Relaxed structures from a DFT study of an O vacancy holding one H in amorphous In-Zn oxide (In:Zn = 2:1)

They can include metastable forms and reference structures, such as a clean host or a free molecule. Learned potentials proposed many of the starting structures, and made any amorphous part.

A periodic cell (HIn48O95Zn24, charge +1), relaxed in r2SCAN:
168
Lattice="13.0828 0 0 0 13.0828 0 0 0 13.0828" pbc="T T T"
In 8.315 7.724 0
Zn 9.615 3.707 0.241
O 4.98 11.435 0.225
O 10.476 1.908 0.49
O 6.069 8.055 0.455
O 0.301 2.948 0.647
O 0.031 7.868 0.584
O 3.293 8.774 0.627
O 5.417 1.191 0.675
O 7.971 12.914 0.84
O 3.016 3.246 0.878
O 10.992 4.987 0.936
O 8.159 9.684 0.967
O 0.433 11.051 0.994
O 2.349 0.168 1.088
O 8.028 2.996 1.224
O 10.305 7.811 1.177
In 6.15 10.096 1.188
O 10.713 10.778 1.159
Zn 4.238 12.87 1.479
Zn 1.729 1.897 1.637
O 7.917 6.314 1.609
O 1.199 5.395 1.815
In 6.607 4.329 1.938
In 3.355 5.123 1.947
In 6.991 1.176 2.11
In 12.643 4.108 2.244
Zn 1.825 11.774 2.277
Zn 10.171 1.63 2.381
Zn 0.296 7.159 2.384
In 6.075 7.256 2.433
In 9.984 6.163 2.476
In 9.73 9.431 2.471
In 12.048 11.519 2.473
O 3.472 10.848 2.6
O 4.027 6.959 2.769
In 3.075 8.803 2.886
O 6.075 9.289 3.13
O 11.228 3.028 3.18
O 5.188 13.072 3.236
O 11.16 0.113 3.323
O 0.986 2.213 3.423
O 12.079 6.013 3.41
O 1.099 8.547 3.419
O 6.189 2.696 3.523
O 8.626 1.153 3.631
O 3.559 4.037 3.704
O 8.694 10.866 3.669
O 6.346 5.695 3.837
O 0.563 11.952 3.774
O 9.166 4.886 3.933
O 11.423 9.859 3.861
O 9.153 7.902 3.968
In 4.57 11.289 4.313
Zn 0.265 9.935 4.445
In 12.885 0.821 4.455
Zn 4.746 1.442 4.453
In 9.552 12.498 4.571
Zn 2.195 3.094 4.669
In 7.431 9.689 4.804
In 8.011 6.32 4.88
In 10.456 3.638 4.978
In 4.954 4.666 5.014
O 3.659 9.292 4.959
In 7.528 2.258 5.116
In 12.935 6.071 5.324
Zn 10.5 8.81 5.282
O 11.544 1.944 5.69
O 6.077 10.98 5.699
O 3.211 12.017 5.691
O 1.151 4.286 5.789
O 6.713 7.887 5.764
O 3.524 2.139 5.869
O 6.034 1.142 5.988
In 4.643 7.895 6.156
O 6.405 3.877 6.276
O 11.609 4.73 6.338
O 11.579 7.609 6.324
O 0.52 10.301 6.322
O 10.944 12.215 6.305
O 0.673 0.733 6.438
O 9.062 2.821 6.408
O 4.057 5.938 6.377
O 1.246 7.051 6.446
O 8.957 9.529 6.402
O 8.454 12.891 6.362
In 2.612 10.276 6.707
O 8.648 6.038 6.801
In 2.682 0.441 6.99
In 12.928 3.006 6.969
Zn 12.771 12.029 6.994
In 6.383 12.495 7.094
In 10.2 1.07 7.216
Zn 0.071 8.477 7.157
In 2.239 5.459 7.414
In 5.226 2.448 7.569
In 8.041 7.994 7.568
In 9.349 11.269 7.638
O 3.708 8.836 7.707
In 7.979 4.24 7.785
In 10.785 6.114 7.753
O 4.642 0.38 8.115
O 11.65 2.051 8.447
O 2.474 11.561 8.41
O 1.062 3.881 8.487
O 4.026 3.853 8.631
O 7.34 11.454 8.643
O 7.038 2.559 8.671
O 9.868 4.458 8.811
O 6.424 8.356 8.759
O 0.804 8.982 8.822
O 9.469 7.279 8.931
O 9.736 12.993 8.925
O 12.469 6.146 8.973
O 12.69 12.229 8.967
O 2.023 1.079 9.073
O 10.321 10.149 9.076
Zn 2.495 2.877 9.355
O 2.553 6.368 9.359
In 13.072 1.119 9.749
O 7.284 5.18 9.742
In 3.676 8.267 9.661
In 1.024 10.777 9.783
In 3.547 12.758 9.844
Zn 10.608 3.074 9.941
Zn 12.967 4.572 9.957
In 6.686 10.029 10.136
Zn 6.756 6.995 10.174
In 0.596 7.395 10.155
Zn 8.248 12.863 10.204
In 3.965 5.082 10.406
Zn 9.167 5.465 10.391
In 10.029 8.525 10.445
In 11.059 11.654 10.361
O 4.63 9.971 10.536
In 7.248 3.121 10.66
O 12.315 2.987 10.832
O 4.899 6.89 10.854
O 7.789 8.414 11.12
O 4.598 0.74 11.207
O 2.741 3.521 11.2
O 11.989 8.093 11.248
O 2.163 8.597 11.196
O 2.348 11.692 11.29
O 7.494 1.208 11.357
O 9.226 3.581 11.357
O 12.786 10.917 11.382
O 7.302 11.504 11.479
O 0.296 5.671 11.649
O 9.879 12.772 11.642
O 0.022 0.607 11.73
O 5.47 3.86 11.697
O 9.684 6.614 11.81
O 10.203 9.995 11.853
In 3.48 10.271 12.27
Zn 6.158 12.999 12.272
In 4.115 2.265 12.491
H 5.732 4.396 12.47
Zn 12.125 1.985 12.59
Zn 0.893 12.273 12.591
Zn 8.956 1.129 12.664
In 11.633 6.544 12.688
In 1.529 4.389 12.759
Zn 4.495 7.313 12.769
O 3.067 5.992 12.944
Zn 1.82 7.637 12.939
In 12.096 9.655 12.882
In 8.984 11.319 12.916

A periodic cell (HIn48O95Zn24, charge +1), relaxed in HSE06:
168
Lattice="13.0828 0 0 0 13.0828 0 0 0 13.0828" pbc="T T T"
In 8.317 7.73 0.007
Zn 9.595 3.712 0.238
O 4.996 11.415 0.251
O 10.483 1.926 0.477
O 6.071 8.035 0.46
O 0.315 2.979 0.645
O 0.012 7.881 0.582
O 3.303 8.791 0.613
O 5.433 1.193 0.672
O 8.002 12.933 0.827
O 3.029 3.249 0.876
O 10.981 5.012 0.931
O 8.148 9.695 0.959
O 0.402 11.068 0.986
O 2.357 0.165 1.098
O 8.01 3.024 1.229
O 10.291 7.824 1.188
In 6.137 10.053 1.197
O 10.701 10.781 1.164
Zn 4.252 12.876 1.481
Zn 1.734 1.903 1.642
O 7.927 6.33 1.609
O 1.201 5.391 1.839
In 6.546 4.313 1.918
In 3.36 5.122 1.968
In 7.027 1.199 2.081
In 12.615 4.151 2.206
Zn 1.821 11.76 2.259
Zn 10.213 1.628 2.378
Zn 0.298 7.175 2.386
In 6.089 7.226 2.429
In 9.971 6.18 2.469
In 9.716 9.441 2.467
In 12.036 11.513 2.476
O 3.456 10.82 2.634
O 4.042 6.963 2.762
In 3.099 8.789 2.919
O 6.101 9.249 3.124
O 11.258 3.043 3.178
O 5.158 13.056 3.248
O 11.171 0.107 3.337
O 1.032 2.154 3.448
O 12.079 6.032 3.405
O 1.124 8.555 3.411
O 6.209 2.661 3.51
O 8.64 1.155 3.625
O 3.579 4.065 3.738
O 8.706 10.859 3.691
O 11.429 9.852 3.847
O 0.553 11.939 3.76
O 6.368 5.706 3.868
O 9.218 4.931 3.959
O 9.136 7.925 3.971
In 4.544 11.301 4.328
Zn 4.761 1.452 4.445
Zn 0.278 9.942 4.436
In 12.905 0.805 4.461
In 9.548 12.502 4.565
Zn 2.204 3.101 4.677
In 7.425 9.688 4.803
In 8.029 6.337 4.886
In 10.465 3.631 4.968
In 4.963 4.716 5.039
O 3.676 9.285 4.995
In 7.526 2.24 5.108
In 12.9 6.065 5.319
Zn 10.491 8.817 5.275
O 11.566 1.951 5.685
O 6.077 10.989 5.676
O 3.219 11.997 5.735
O 1.135 4.289 5.787
O 6.719 7.902 5.785
O 3.525 2.118 5.871
O 6.044 1.134 5.997
In 4.668 7.919 6.205
O 6.394 3.862 6.27
O 11.596 4.729 6.338
O 11.557 7.602 6.326
O 0.538 10.288 6.324
O 10.937 12.218 6.304
O 8.454 12.883 6.348
O 0.677 0.697 6.433
O 9.063 2.811 6.377
O 4.05 5.968 6.394
O 1.209 7.041 6.427
O 8.951 9.54 6.408
In 2.615 10.272 6.739
O 8.63 6.043 6.809
In 2.683 0.448 6.981
In 12.918 3.024 6.967
Zn 12.77 12.018 6.995
In 6.377 12.483 7.082
In 10.212 1.064 7.196
Zn 0.062 8.475 7.152
In 2.21 5.486 7.393
In 5.24 2.43 7.563
In 8.065 8.002 7.57
In 9.333 11.282 7.635
O 3.699 8.834 7.743
In 7.98 4.242 7.769
In 10.788 6.114 7.762
O 4.629 0.381 8.118
O 11.658 2.042 8.426
O 2.469 11.554 8.44
O 1.067 3.893 8.467
O 4.053 3.802 8.641
O 7.321 11.459 8.633
O 7.046 2.577 8.661
O 9.861 4.462 8.796
O 6.459 8.367 8.754
O 0.76 8.983 8.835
O 9.486 7.289 8.929
O 9.73 13.003 8.9
O 12.465 6.143 8.983
O 12.678 12.216 8.977
O 1.998 1.091 9.066
O 10.258 10.161 9.096
O 2.563 6.344 9.335
Zn 2.482 2.889 9.355
In 13.052 1.106 9.739
O 7.286 5.184 9.732
In 3.653 8.236 9.687
In 1.017 10.768 9.789
In 3.505 12.797 9.843
Zn 10.604 3.08 9.921
Zn 12.997 4.574 9.966
In 6.689 10.024 10.135
Zn 6.745 7.002 10.17
In 0.569 7.401 10.161
Zn 8.245 12.86 10.188
In 3.988 5.057 10.352
Zn 9.159 5.469 10.388
In 11.052 11.635 10.354
In 10.013 8.525 10.457
In 7.26 3.123 10.641
O 4.657 9.881 10.583
O 12.308 2.98 10.802
O 4.887 6.849 10.848
O 7.788 8.412 11.128
O 4.557 0.73 11.23
O 2.754 3.548 11.202
O 2.139 8.561 11.183
O 7.499 1.215 11.336
O 9.219 3.586 11.346
O 11.971 8.094 11.252
O 2.357 11.664 11.288
O 12.775 10.909 11.374
O 7.297 11.503 11.465
O 9.874 12.748 11.618
O 0.026 0.612 11.716
O 5.488 3.841 11.68
O 0.292 5.671 11.663
O 9.68 6.618 11.816
O 10.199 9.987 11.865
In 3.511 10.278 12.274
Zn 6.165 13.009 12.262
H 5.743 4.385 12.444
In 4.133 2.279 12.498
Zn 8.98 1.118 12.638
Zn 12.149 2.011 12.578
Zn 0.89 12.271 12.575
In 11.627 6.558 12.687
In 1.556 4.415 12.77
Zn 4.491 7.3 12.769
In 12.083 9.666 12.884
In 8.972 11.316 12.904
O 3.051 6.008 13.001
Zn 1.819 7.659 12.953

A periodic cell (HIn48O95Zn24, charge +1), relaxed in r2SCAN:
168
Lattice="13.0828 0 0 0 13.0828 0 0 0 13.0828" pbc="T T T"
Zn 9.603 3.73 0.221
O 4.987 11.434 0.22
O 10.49 1.942 0.491
O 6.057 8.061 0.48
O 0.388 2.988 0.622
O 0.016 7.886 0.595
O 3.304 8.783 0.639
O 5.397 1.217 0.686
O 7.965 12.941 0.831
O 11.002 4.992 0.935
O 8.157 9.69 0.965
O 0.409 11.042 1.003
O 2.318 0.114 1.076
O 3.212 3.075 1.05
O 8.013 3.025 1.211
O 10.296 7.804 1.184
In 6.153 10.108 1.2
O 10.694 10.778 1.166
Zn 4.226 12.87 1.449
Zn 1.63 1.793 1.6
O 7.908 6.306 1.587
H 3.843 2.873 1.764
In 6.578 4.394 1.795
O 1.172 5.404 1.791
In 3.302 5.298 1.999
In 6.985 1.214 2.101
In 12.636 4.11 2.241
Zn 1.798 11.755 2.295
Zn 10.167 1.638 2.378
Zn 0.228 7.198 2.4
In 9.97 6.155 2.48
In 6.071 7.283 2.458
In 9.712 9.427 2.478
In 12.028 11.508 2.487
O 3.471 10.88 2.597
O 4.023 7.037 2.893
In 3.046 8.857 2.893
O 6.078 9.315 3.143
O 11.235 3.026 3.183
O 5.19 13.067 3.213
O 11.145 0.116 3.32
O 0.968 2.191 3.396
O 12.089 6.004 3.426
O 1.079 8.56 3.43
O 6.136 2.713 3.529
O 8.614 1.175 3.623
O 3.523 4.03 3.62
O 8.688 10.865 3.681
O 6.342 5.696 3.812
O 0.541 11.948 3.79
O 9.17 4.883 3.944
O 11.413 9.845 3.864
O 9.146 7.886 3.963
In 4.576 11.3 4.315
In 12.869 0.815 4.466
Zn 4.757 1.393 4.469
Zn 0.242 9.937 4.476
Zn 2.185 3.079 4.644
In 9.536 12.509 4.569
In 7.422 9.694 4.826
In 4.968 4.59 4.938
In 7.989 6.307 4.883
In 10.462 3.643 4.986
O 3.649 9.319 4.958
In 7.519 2.295 5.1
In 12.964 6.048 5.345
Zn 10.494 8.785 5.287
O 11.539 1.943 5.695
O 6.08 11.003 5.703
O 3.218 12.037 5.694
O 3.527 2.144 5.829
O 1.161 4.251 5.794
O 6.688 7.882 5.759
O 6.049 1.154 5.995
In 4.591 7.841 6.092
O 6.412 3.888 6.263
O 11.62 4.724 6.348
O 4.057 5.873 6.303
O 11.612 7.609 6.315
O 0.535 10.298 6.343
O 10.951 12.218 6.3
O 0.676 0.747 6.444
O 9.062 2.82 6.404
O 8.953 9.514 6.406
O 8.459 12.884 6.366
O 1.283 7.008 6.474
In 2.637 10.285 6.716
O 8.658 6.043 6.793
In 2.686 0.463 6.996
In 12.931 2.99 6.981
Zn 12.772 12.026 7.002
In 6.386 12.51 7.103
In 10.195 1.069 7.219
Zn 0.116 8.452 7.163
In 2.293 5.404 7.442
In 5.233 2.463 7.576
In 8.017 7.98 7.568
In 9.349 11.263 7.634
In 10.786 6.129 7.744
O 3.708 8.794 7.678
In 7.988 4.244 7.788
O 4.636 0.397 8.11
O 2.471 11.571 8.406
O 11.643 2.043 8.461
O 1.041 3.872 8.511
O 3.961 3.841 8.592
O 7.343 11.469 8.646
O 7.036 2.579 8.68
O 9.885 4.469 8.806
O 6.422 8.377 8.769
O 0.845 8.976 8.829
O 9.474 7.297 8.921
O 9.736 12.989 8.927
O 12.469 6.175 8.965
O 12.694 12.239 8.972
O 2.03 1.095 9.098
O 10.339 10.156 9.066
Zn 2.458 2.903 9.439
O 2.604 6.318 9.389
In 3.682 8.243 9.644
O 7.291 5.229 9.684
In 13.074 1.124 9.766
In 1.019 10.78 9.783
In 3.548 12.745 9.841
Zn 10.582 3.068 9.946
Zn 12.915 4.587 9.935
In 6.681 10.044 10.133
Zn 6.76 7.016 10.184
In 0.608 7.395 10.162
Zn 8.242 12.89 10.2
In 4.112 5.027 10.408
Zn 9.158 5.478 10.376
In 10.028 8.539 10.438
In 11.049 11.666 10.355
O 4.618 9.984 10.504
In 7.19 3.168 10.689
O 12.296 3.006 10.84
O 4.905 6.921 10.866
O 7.789 8.434 11.126
O 4.617 0.66 11.222
O 11.991 8.119 11.249
O 2.176 8.582 11.207
O 2.729 3.531 11.304
O 9.208 3.6 11.348
O 2.341 11.676 11.288
O 7.499 1.226 11.355
O 12.781 10.944 11.382
O 7.319 11.506 11.478
O 5.464 3.878 11.586
O 0.248 5.704 11.628
O 9.896 12.792 11.652
O 0.056 0.641 11.757
O 9.674 6.626 11.802
O 10.198 10.014 11.846
In 3.5 10.267 12.254
Zn 6.186 12.992 12.28
In 4.294 2.342 12.36
Zn 8.966 1.156 12.649
Zn 12.137 2.019 12.588
Zn 0.903 12.272 12.595
In 1.498 4.492 12.734
In 11.606 6.577 12.692
Zn 4.507 7.301 12.752
In 12.085 9.68 12.877
In 8.984 11.337 12.918
O 3.043 6.008 13.027
Zn 1.809 7.705 12.963
In 8.301 7.73 13.078

A periodic cell (HIn48O95Zn24, charge +1), relaxed in HSE06:
168
Lattice="13.0828 0 0 0 13.0828 0 0 0 13.0828" pbc="T T T"
In 8.3 7.738 0
Zn 9.592 3.736 0.209
O 4.999 11.418 0.254
O 10.495 1.957 0.477
O 6.061 8.046 0.49
O 0.405 3.009 0.625
O 0 7.895 0.592
O 3.311 8.793 0.62
O 5.414 1.221 0.68
O 7.989 12.966 0.817
O 10.994 5.015 0.932
O 8.146 9.702 0.96
O 0.377 11.056 0.994
O 2.321 0.108 1.083
O 3.233 3.062 1.056
O 7.989 3.066 1.19
O 10.281 7.815 1.191
In 6.142 10.072 1.213
O 10.681 10.784 1.172
Zn 4.236 12.882 1.454
Zn 1.643 1.799 1.616
O 7.915 6.314 1.58
H 3.883 2.86 1.746
In 6.526 4.413 1.721
O 1.188 5.396 1.802
In 3.321 5.282 2.007
In 7.023 1.26 2.066
In 12.617 4.152 2.205
Zn 1.795 11.733 2.274
Zn 10.215 1.635 2.375
Zn 0.239 7.211 2.399
In 9.959 6.172 2.473
In 6.087 7.262 2.459
In 9.7 9.438 2.474
In 12.017 11.502 2.489
O 3.448 10.837 2.636
O 4.039 7.032 2.862
In 3.07 8.831 2.938
O 6.109 9.28 3.141
O 11.271 3.041 3.178
O 5.134 13.049 3.232
O 11.159 0.109 3.334
O 1.015 2.132 3.426
O 12.103 6.015 3.421
O 1.103 8.559 3.43
O 6.158 2.667 3.515
O 8.634 1.184 3.612
O 3.546 4.061 3.66
O 8.703 10.86 3.702
O 11.422 9.839 3.846
O 0.534 11.934 3.775
O 6.367 5.73 3.853
O 9.223 4.928 3.965
O 9.146 7.9 3.957
In 4.538 11.314 4.336
In 12.891 0.797 4.475
Zn 4.774 1.413 4.462
Zn 0.256 9.945 4.466
In 9.531 12.519 4.561
Zn 2.199 3.083 4.655
In 7.415 9.708 4.831
In 8.018 6.33 4.889
In 10.473 3.633 4.973
In 4.978 4.66 4.959
O 3.671 9.303 5.003
In 7.513 2.281 5.091
In 12.941 6.037 5.342
Zn 10.492 8.794 5.276
O 11.56 1.947 5.687
O 6.072 11.018 5.686
O 3.209 12.008 5.742
O 3.526 2.121 5.84
O 1.153 4.252 5.795
O 6.709 7.908 5.784
O 6.058 1.151 6.008
In 4.638 7.877 6.167
O 6.399 3.877 6.251
O 11.611 4.72 6.344
O 4.059 5.917 6.327
O 11.59 7.596 6.314
O 0.547 10.283 6.344
O 10.944 12.225 6.299
O 0.679 0.716 6.445
O 9.062 2.812 6.371
O 8.955 9.531 6.407
O 8.458 12.877 6.35
O 1.247 6.992 6.468
O 8.646 6.05 6.801
In 2.632 10.274 6.753
In 2.685 0.466 6.988
In 12.925 3.002 6.976
Zn 12.77 12.015 7.006
In 6.378 12.506 7.095
In 10.206 1.067 7.198
Zn 0.102 8.446 7.158
In 2.276 5.426 7.43
In 5.236 2.455 7.565
In 8.055 7.995 7.57
In 9.336 11.282 7.63
In 10.789 6.122 7.748
O 3.697 8.796 7.729
In 7.984 4.248 7.772
O 4.619 0.4 8.113
O 11.652 2.035 8.439
O 2.466 11.559 8.442
O 1.042 3.882 8.492
O 3.977 3.809 8.595
O 7.322 11.48 8.64
O 7.033 2.601 8.662
O 9.876 4.47 8.788
O 6.465 8.393 8.757
O 0.788 8.979 8.841
O 9.497 7.305 8.92
O 9.73 13.002 8.902
O 12.458 6.171 8.979
O 12.682 12.224 8.982
O 2.004 1.105 9.094
O 10.267 10.17 9.09
Zn 2.448 2.914 9.432
O 2.613 6.291 9.374
O 7.295 5.234 9.671
In 3.652 8.208 9.681
In 13.053 1.11 9.755
In 1.012 10.769 9.793
In 3.505 12.784 9.841
Zn 10.578 3.072 9.924
Zn 12.943 4.586 9.942
In 6.682 10.039 10.132
Zn 6.746 7.022 10.171
In 0.567 7.405 10.169
Zn 8.236 12.882 10.183
In 4.125 5.001 10.38
Zn 9.151 5.48 10.369
In 11.042 11.649 10.35
In 10.007 8.54 10.452
O 4.644 9.889 10.56
In 7.198 3.166 10.666
O 12.289 2.998 10.813
O 4.897 6.883 10.861
O 7.786 8.429 11.132
O 4.579 0.644 11.244
O 2.139 8.547 11.191
O 7.502 1.229 11.33
O 2.734 3.543 11.309
O 9.2 3.6 11.331
O 11.966 8.12 11.257
O 2.348 11.649 11.291
O 12.768 10.933 11.375
O 7.311 11.501 11.468
O 5.468 3.848 11.552
O 0.239 5.704 11.643
O 9.886 12.767 11.629
O 0.046 0.637 11.739
O 9.666 6.625 11.809
O 10.191 10.005 11.862
In 3.527 10.278 12.265
Zn 6.194 13.001 12.275
In 4.303 2.343 12.357
Zn 8.986 1.147 12.62
Zn 12.16 2.041 12.577
Zn 0.9 12.273 12.583
In 1.512 4.513 12.737
In 11.595 6.592 12.693
Zn 4.508 7.292 12.754
In 12.071 9.691 12.88
In 8.971 11.335 12.909
Zn 1.808 7.72 12.972
O 3.036 6.01 13.056

A periodic cell (HIn48O95Zn24, charge +1), relaxed in r2SCAN:
168
Lattice="13.0828 0 0 0 13.0828 0 0 0 13.0828" pbc="T T T"
O 2.97 6.047 0.069
Zn 9.685 3.732 0.171
O 4.999 11.431 0.212
O 10.54 1.941 0.487
O 5.989 8.039 0.547
O 0.321 3.019 0.635
O 13.062 7.908 0.628
O 5.424 1.21 0.681
O 3.253 8.803 0.658
O 3.046 3.321 0.897
O 10.971 5.044 0.949
O 8.119 9.658 0.888
O 8.034 12.903 0.884
O 0.423 11.073 0.994
O 2.322 0.183 1.121
O 10.179 7.809 1.134
O 10.688 10.777 1.144
O 8.123 2.937 1.244
In 6.13 10.079 1.211
Zn 4.221 12.893 1.416
Zn 1.752 1.945 1.596
O 7.861 6.234 1.758
O 1.066 5.435 1.972
In 6.959 1.137 2.12
In 3.135 5.17 2.078
In 12.575 4.09 2.243
Zn 1.811 11.781 2.288
Zn 10.154 1.603 2.361
Zn 0.201 7.202 2.434
In 9.658 9.443 2.416
In 10.021 6.249 2.518
In 6.058 7.245 2.493
In 12.028 11.501 2.465
In 7.419 4.264 2.588
O 3.471 10.864 2.581
O 4.017 6.936 2.824
In 3.044 8.812 2.861
O 5.169 0.021 3.218
O 11.097 3.087 3.164
O 6.082 9.273 3.162
O 11.164 0.112 3.319
O 0.919 2.246 3.378
O 1.077 8.565 3.431
O 11.976 6.058 3.467
O 8.619 1.103 3.613
O 6.326 2.698 3.627
O 3.586 3.966 3.681
O 8.665 10.834 3.686
O 11.383 9.848 3.846
O 0.543 11.939 3.778
O 9.046 4.861 3.916
O 6.303 5.63 3.876
O 9.159 7.861 3.955
In 4.53 11.299 4.299
In 12.895 0.81 4.448
Zn 4.67 1.383 4.48
Zn 0.229 9.939 4.46
Zn 2.146 3.087 4.647
In 9.56 12.464 4.555
In 7.394 9.687 4.849
In 7.966 6.387 4.932
O 3.61 9.297 4.923
In 10.41 3.626 5.004
In 4.961 4.492 5.068
In 7.556 1.966 5.275
In 12.922 6.073 5.344
Zn 10.475 8.801 5.283
O 11.528 1.928 5.674
O 6.047 11.008 5.652
O 3.207 12.021 5.711
O 3.45 2.119 5.818
O 1.114 4.28 5.771
O 6.633 7.877 5.781
O 5.896 1.065 6.034
In 4.525 7.83 6.072
O 6.403 3.764 6.34
O 11.566 4.739 6.328
O 4.025 5.865 6.305
O 11.588 7.623 6.32
O 0.499 10.307 6.33
O 10.879 12.17 6.321
O 8.402 13.038 6.286
O 0.647 0.71 6.433
O 9.063 2.816 6.433
O 1.261 7.042 6.446
O 8.907 9.453 6.413
In 2.592 10.281 6.733
O 8.616 6.037 6.808
In 2.661 0.443 7.015
In 12.889 3.006 6.965
Zn 12.739 12.02 7.002
In 6.321 12.431 7.127
In 10.187 1.048 7.226
Zn 0.077 8.47 7.175
In 2.242 5.429 7.423
In 9.34 11.195 7.643
In 5.271 2.398 7.689
In 7.913 7.948 7.66
O 3.727 8.835 7.663
In 7.977 4.217 7.81
In 10.777 6.154 7.761
O 4.639 0.349 8.175
O 2.455 11.594 8.411
O 11.615 2.039 8.452
O 3.983 3.827 8.547
O 1.018 3.88 8.474
O 7.327 11.216 8.452
O 7.093 2.504 8.744
O 9.889 4.494 8.797
O 0.875 9.006 8.803
O 9.473 7.335 8.902
O 6.319 8.223 8.896
O 9.65 12.947 8.896
O 12.495 6.2 8.957
O 10.451 10.147 9.022
O 12.676 12.27 8.964
O 2.022 1.106 9.059
O 2.628 6.346 9.331
Zn 2.458 2.913 9.382
O 7.278 5.205 9.633
In 3.789 8.244 9.624
In 13.076 1.149 9.751
In 1.018 10.798 9.784
Zn 10.591 3.115 9.944
Zn 12.946 4.617 9.948
In 3.522 12.783 9.891
In 0.677 7.412 10.139
In 6.699 10.046 10.122
In 4.139 5.023 10.348
Zn 8.324 13.047 10.286
Zn 9.131 5.515 10.367
In 10.084 8.559 10.433
In 11.054 11.672 10.351
Zn 6.784 6.969 10.46
O 4.639 10.019 10.5
In 7.188 3.232 10.741
O 12.306 3.023 10.816
O 4.844 6.913 10.926
O 7.903 8.595 11.08
O 2.732 3.582 11.179
O 12.085 8.181 11.236
O 2.225 8.578 11.203
O 4.556 0.773 11.252
O 9.23 3.651 11.346
O 2.36 11.679 11.303
O 12.815 11.021 11.388
O 7.313 11.631 11.373
O 7.509 1.307 11.453
O 5.443 3.908 11.601
O 0.314 5.711 11.646
O 9.918 12.842 11.648
O 0.173 0.708 11.738
O 9.809 6.685 11.705
O 10.264 10.101 11.788
H 7.241 6.222 12.063
In 3.505 10.244 12.245
Zn 6.129 13.052 12.218
In 4.255 2.439 12.471
Zn 12.172 2.012 12.572
Zn 0.938 12.317 12.605
Zn 8.972 1.152 12.741
In 1.565 4.414 12.713
In 11.66 6.591 12.661
Zn 4.445 7.271 12.805
In 12.117 9.719 12.851
In 8.951 11.316 12.856
In 8.215 7.574 12.997
Zn 1.772 7.697 12.966
